Relaxed structures: RbScS2O8

One point defect at a time was put into RbScS2O8: O vacancy (4-fold site); H interstitial. The perfect cell has 36 atoms. Its lattice was held, and the atoms relaxed.

RbScS2O8 (P-3), relaxed in HSE06 (our DFT code):
{"group": "P-3", "cell": {"a": 5.255, "c": 8.254}, "sites": [["O", "2d", "1/3", "2/3", 0.1113], ["O", "6g", 0.1808, 0.3627, 0.3485], ["Rb", "1a", 0, 0, 0], ["S", "2d", "1/3", "2/3", 0.286], ["Sc", "1b", 0, 0, 0.5]]}

RbScS2O8 (started in P-3), relaxed in PBEsol (VASP):
{"group": "P-3m1", "cell": {"a": 5.257, "c": 7.981}, "sites": [["O", "2d", "1/3", "2/3", 0.0961], ["O", "6i", 0.1804, 0.3607, 0.3434], ["Rb", "1a", 0, 0, 0], ["S", "2d", "1/3", "2/3", 0.2779], ["Sc", "1b", 0, 0, 0.5]]}

RbScS2O8 (started in P-3), relaxed in r2SCAN (our DFT code):
{"group": "P-3m1", "cell": {"a": 5.261, "c": 7.983}, "sites": [["O", "2d", "1/3", "2/3", 0.0967], ["O", "6i", 0.1809, 0.3619, 0.3431], ["Rb", "1a", 0, 0, 0], ["S", "2d", "1/3", "2/3", 0.2778], ["Sc", "1b", 0, 0, 0.5]]}

A neutral O vacancy (4-fold site) in RbScS2O8 (P-3), 36-atom cell, relaxed in PBEsol (VASP):
{"group": "R3", "cell": {"a": 9.105, "c": 23.943}, "sites": [["O", "3a", 0, 0, 0.6342], ["O", "3a", 0, 0, 0.968], ["O", "9b", 0.0008, 0.4867, 0.4453], ["O", "9b", 0.0009, 0.3254, 0.365], ["O", "9b", 0.0009, 0.8476, 0.8856], ["O", "9b", 0.0022, 0.848, 0.552], ["O", "9b", 0.1527, 0.3344, 0.115], ["O", "9b", 0.1547, 0.3345, 0.4483], ["O", "9b", 0.1558, 0.1518, 0.2195], ["Rb", "9b", 0.0004, 0.6478, 0.3334], ["S", "3a", 0, 0, 0.245], ["S", "3a", 0, 0, 0.5734], ["S", "3a", 0, 0, 0.9072], ["S", "9b", 0.0016, 0.3316, 0.4258], ["Sc", "9b", 0.0048, 0.6678, 0.8338]]}

A neutral O vacancy (4-fold site) in RbScS2O8 (P-3), 36-atom cell, relaxed in r2SCAN (our DFT code):
{"group": "R3", "cell": {"a": 9.113, "c": 23.948}, "sites": [["O", "3a", 0, 0, 0.6341], ["O", "3a", 0, 0, 0.9678], ["O", "9b", 0.0004, 0.4859, 0.4453], ["O", "9b", 0.001, 0.3258, 0.3652], ["O", "9b", 0.0018, 0.8486, 0.8857], ["O", "9b", 0.0027, 0.8488, 0.5521], ["O", "9b", 0.1523, 0.3347, 0.1149], ["O", "9b", 0.1542, 0.3348, 0.4482], ["O", "9b", 0.1549, 0.1515, 0.2196], ["Rb", "9b", 0.0003, 0.6511, 0.3334], ["S", "3a", 0, 0, 0.2449], ["S", "3a", 0, 0, 0.5735], ["S", "3a", 0, 0, 0.9072], ["S", "9b", 0.0015, 0.3318, 0.4258], ["Sc", "9b", 0.0045, 0.6678, 0.8338]]}

A neutral O vacancy (4-fold site) in RbScS2O8 (P-3), 36-atom cell, relaxed in r2SCAN+rVV10 (our DFT code):
{"group": "R3", "cell": {"a": 9.088, "c": 23.307}, "sites": [["O", "3a", 0, 0, 0.3637], ["O", "3a", 0, 0, 0.6974], ["O", "9b", 0.0087, 0.3407, 0.6367], ["O", "9b", 0.0354, 0.5006, 0.8876], ["O", "9b", 0.0376, 0.5037, 0.2186], ["O", "9b", 0.0383, 0.5019, 0.5514], ["O", "9b", 0.1689, 0.1341, 0.1134], ["O", "9b", 0.1694, 0.1297, 0.4479], ["O", "9b", 0.1698, 0.1297, 0.7816], ["Rb", "9b", 0.0147, 0.6808, 0.3333], ["S", "3a", 0, 0, 0.0874], ["S", "3a", 0, 0, 0.4259], ["S", "3a", 0, 0, 0.7596], ["S", "9b", 0.0035, 0.3349, 0.5745], ["Sc", "9b", 0.0005, 0.6709, 0.166]]}

A neutral H interstitial in RbScS2O8 (P-3), 36-atom cell, spin-polarized, relaxed in HSE06 (our DFT code) (doubtful: the cells may differ in a second way, such as a distortion that only some of them made, so their differences needn't come from the stated change):
{"group": "R3", "cell": {"a": 9.103, "c": 24.762}, "sites": [["H", "3a", 0, 0, 0.2671], ["O", "3a", 0, 0, 0.0375], ["O", "3a", 0, 0, 0.3713], ["O", "3a", 0, 0, 0.7041], ["O", "9b", 0.0003, 0.6663, 0.9615], ["O", "9b", 0.024, 0.5287, 0.8821], ["O", "9b", 0.0258, 0.5276, 0.2164], ["O", "9b", 0.027, 0.5303, 0.549], ["O", "9b", 0.164, 0.0267, 0.4502], ["O", "9b", 0.164, 0.0273, 0.1165], ["O", "9b", 0.1649, 0.0289, 0.7832], ["Rb", "9b", 0.0002, 0.3335, 0.3329], ["S", "3a", 0, 0, 0.0957], ["S", "3a", 0, 0, 0.4295], ["S", "3a", 0, 0, 0.7624], ["S", "9b", 0.0002, 0.6659, 0.2366], ["Sc", "9b", 0, 0.3337, 0.4995]]}

A neutral H interstitial in RbScS2O8 (P-3), 36-atom cell, spin-polarized, relaxed in PBEsol (VASP):
{"group": "R3", "cell": {"a": 9.105, "c": 23.943}, "sites": [["H", "3a", 0, 0, 0.2582], ["O", "3a", 0, 0, 0.0318], ["O", "3a", 0, 0, 0.3657], ["O", "3a", 0, 0, 0.6984], ["O", "9b", 0.0002, 0.669, 0.3011], ["O", "9b", 0.0008, 0.5123, 0.2198], ["O", "9b", 0.0017, 0.1538, 0.448], ["O", "9b", 0.0028, 0.5161, 0.5514], ["O", "9b", 0.1528, 0.8182, 0.218], ["O", "9b", 0.1535, 0.0009, 0.1142], ["O", "9b", 0.1545, 0.0032, 0.7808], ["Rb", "9b", 0.0002, 0.3321, 0.3331], ["S", "3a", 0, 0, 0.0924], ["S", "3a", 0, 0, 0.4263], ["S", "3a", 0, 0, 0.759], ["S", "9b", 0.0002, 0.666, 0.2405], ["Sc", "9b", 0.0002, 0.3331, 0.8331]]}

A neutral H interstitial in RbScS2O8 (P-3), 36-atom cell, spin-polarized, relaxed in r2SCAN (our DFT code):
{"group": "R3", "cell": {"a": 9.113, "c": 23.948}, "sites": [["H", "3a", 0, 0, 0.2568], ["O", "3a", 0, 0, 0.0321], ["O", "3a", 0, 0, 0.3659], ["O", "3a", 0, 0, 0.6987], ["O", "9b", 0.0001, 0.6688, 0.3009], ["O", "9b", 0.0002, 0.5153, 0.8849], ["O", "9b", 0.0023, 0.5137, 0.2198], ["O", "9b", 0.0043, 0.5175, 0.5516], ["O", "9b", 0.1524, 0, 0.4479], ["O", "9b", 0.1537, 0.0025, 0.1142], ["O", "9b", 0.1547, 0.0048, 0.7808], ["Rb", "9b", 0.0002, 0.3322, 0.3331], ["S", "3a", 0, 0, 0.0924], ["S", "3a", 0, 0, 0.4262], ["S", "3a", 0, 0, 0.759], ["S", "9b", 0.0001, 0.6659, 0.2405], ["Sc", "9b", 0.0002, 0.3331, 0.8332]]}

A neutral H interstitial in RbScS2O8 (P-3), 36-atom cell, spin-polarized, relaxed in r2SCAN+rVV10 (our DFT code):
{"group": "R3", "cell": {"a": 9.088, "c": 23.307}, "sites": [["H", "3a", 0, 0, 0.4087], ["O", "3a", 0, 0, 0.3028], ["O", "3a", 0, 0, 0.6368], ["O", "3a", 0, 0, 0.9701], ["O", "9b", 0.0016, 0.6674, 0.0303], ["O", "9b", 0.0365, 0.1684, 0.2186], ["O", "9b", 0.0384, 0.169, 0.5524], ["O", "9b", 0.0388, 0.1691, 0.8858], ["O", "9b", 0.1655, 0.8001, 0.1155], ["O", "9b", 0.1677, 0.7975, 0.4482], ["O", "9b", 0.17, 0.8015, 0.7805], ["Rb", "9b", 0.0014, 0.3347, 0.0003], ["S", "3a", 0, 0, 0.2408], ["S", "3a", 0, 0, 0.5747], ["S", "3a", 0, 0, 0.9081], ["S", "9b", 0.0014, 0.6677, 0.759], ["Sc", "9b", 0.0009, 0.3336, 0.5003]]}
